Relaxed structures from a DFT study of one Pd atom on free-standing monolayer 1H-MoS2 with two S vacancies, one in each face and as close as they can be, at 6% biaxial tension

They can include metastable forms and reference structures, such as a clean host or a free molecule. Learned potentials proposed many of the starting structures, and made any amorphous part.

A slab (Mo27PdS52), relaxed in r2SCAN+rVV10:
80
Lattice="15.1323 8.7367 0 -15.1323 8.7367 0 0 0 17" pbc="T T F"
S -5.057 2.921 6.921
S -1.684 2.898 6.911
S 1.684 2.9 6.916
S 5.051 2.921 6.93
S -10.101 5.833 6.929
S -6.731 5.83 6.919
S -3.366 5.833 6.922
S -0.002 5.801 6.939
S 3.363 5.832 6.925
S 6.728 5.829 6.924
S 10.101 5.835 6.933
S -8.403 8.74 6.922
S -5.046 8.738 6.925
S -1.682 8.73 6.93
S 1.678 8.729 6.93
S 5.042 8.736 6.925
S 8.4 8.737 6.92
S -11.788 8.754 6.917
S 11.787 8.753 6.914
S -3.366 11.642 6.928
S -0.003 11.64 6.94
S 3.361 11.641 6.926
S -6.721 11.653 6.925
S 6.717 11.651 6.92
S -1.665 14.561 6.928
S 1.661 14.562 6.927
Mo -1.754 1.025 8.41
Mo 1.762 1.034 8.432
Mo -0.004 3.84 8.433
Mo -6.735 3.889 8.42
Mo -3.372 3.893 8.417
Mo 3.367 3.897 8.426
Mo 6.732 3.889 8.426
Mo -11.791 6.814 8.42
Mo -8.409 6.8 8.422
Mo -5.048 6.796 8.424
Mo -1.687 6.789 8.429
Mo 1.683 6.788 8.431
Mo 5.045 6.797 8.427
Mo 8.407 6.801 8.424
Mo 11.792 6.819 8.426
Mo -10.079 9.71 8.423
Mo -6.726 9.709 8.425
Mo -3.366 9.703 8.429
Mo -0.002 9.695 8.434
Mo 3.363 9.703 8.429
Mo 6.724 9.709 8.423
Mo 10.078 9.713 8.416
Mo -5.041 12.621 8.428
Mo -1.695 12.606 8.436
Mo 1.691 12.606 8.434
Mo 5.039 12.619 8.424
Mo -0.004 15.405 8.466
S -5.056 2.92 9.914
S -1.698 2.878 9.934
S 1.689 2.894 9.944
S 5.052 2.919 9.92
S -10.1 5.834 9.915
S -6.732 5.827 9.923
S -3.37 5.824 9.926
S -0.004 5.802 9.923
S 3.367 5.83 9.931
S 6.731 5.829 9.927
S 10.099 5.838 9.918
S -8.405 8.738 9.925
S -5.049 8.735 9.927
S -1.685 8.727 9.932
S 1.682 8.728 9.932
S 5.047 8.737 9.927
S 8.405 8.742 9.923
S -11.784 8.751 9.933
S 11.791 8.764 9.927
S -3.373 11.64 9.934
S -0.002 11.636 9.929
S 3.37 11.641 9.932
S -6.722 11.652 9.927
S 6.721 11.653 9.923
S 1.686 14.558 9.947
S -1.688 14.558 9.951
Pd 15.131 8.735 10.089

A slab (Mo27PdS52), relaxed in r2SCAN+rVV10:
80
Lattice="15.1323 8.7367 0 -15.1323 8.7367 0 0 0 17" pbc="T T F"
S -1.768 14.437 6.95
S -5.066 2.925 7.037
S 5.087 2.94 7.005
S -1.721 2.99 7.01
S 1.745 3.047 6.95
S -10.081 5.82 7.032
S -6.731 5.822 7.013
S 0.004 5.846 7.015
S 6.735 5.838 6.995
S -3.387 5.862 7.004
S 3.396 5.896 6.988
S -11.68 8.735 6.995
S -8.359 8.726 6.997
S -5.053 8.724 6.999
S -1.69 8.721 6.995
S 1.688 8.735 6.994
S 5.051 8.749 6.999
S 8.363 8.738 7.004
S 11.684 8.731 7.01
S -6.722 11.643 6.994
S -3.409 11.583 6.987
S -0.003 11.597 7.005
S 3.397 11.61 6.997
S 6.725 11.654 7.012
S -5.061 14.545 7.015
S 1.731 14.481 6.993
Mo 1.982 1.225 8.461
Mo -6.743 3.892 8.521
Mo 0.021 3.921 8.508
Mo 6.75 3.9 8.495
Mo -3.391 3.962 8.525
Mo 3.411 3.983 8.485
Mo -11.753 6.784 8.523
Mo -8.39 6.798 8.516
Mo -5.058 6.806 8.514
Mo -1.694 6.811 8.505
Mo 1.702 6.822 8.501
Mo 5.062 6.822 8.503
Mo 8.387 6.797 8.506
Mo -10.007 9.71 8.492
Mo -6.712 9.706 8.505
Mo -3.379 9.677 8.503
Mo -0.003 9.676 8.495
Mo 3.371 9.695 8.505
Mo 6.709 9.712 8.514
Mo 10.006 9.691 8.525
Mo -1.745 12.526 8.484
Mo 1.721 12.545 8.492
Mo -5.059 12.587 8.501
Mo 5.05 12.602 8.516
Mo -0.068 15.138 8.459
Mo -3.385 15.494 8.507
Mo -2.021 1.168 8.575
Pd 0.084 17.421 9.344
S -5.072 2.928 10.014
S 5.082 2.943 9.982
S 1.757 3.025 10.012
S -10.079 5.818 10.008
S -6.73 5.829 10.023
S 6.731 5.83 10.007
S -3.382 5.876 10.025
S 0.01 5.853 9.995
S 3.395 5.881 10.008
S -8.369 8.742 10.015
S -5.051 8.733 10.015
S -1.685 8.728 10.007
S 1.682 8.736 10.007
S 5.044 8.743 10.015
S 8.353 8.726 10.025
S 11.653 8.701 10.05
S -11.694 8.778 9.997
S -6.726 11.647 10.007
S -3.397 11.591 10.008
S -0.009 11.6 9.981
S 3.377 11.611 10.014
S 6.719 11.649 10.023
S -1.741 14.437 10.011
S -5.063 14.537 9.995
S 1.684 14.471 9.997
S -1.709 3.032 10.05
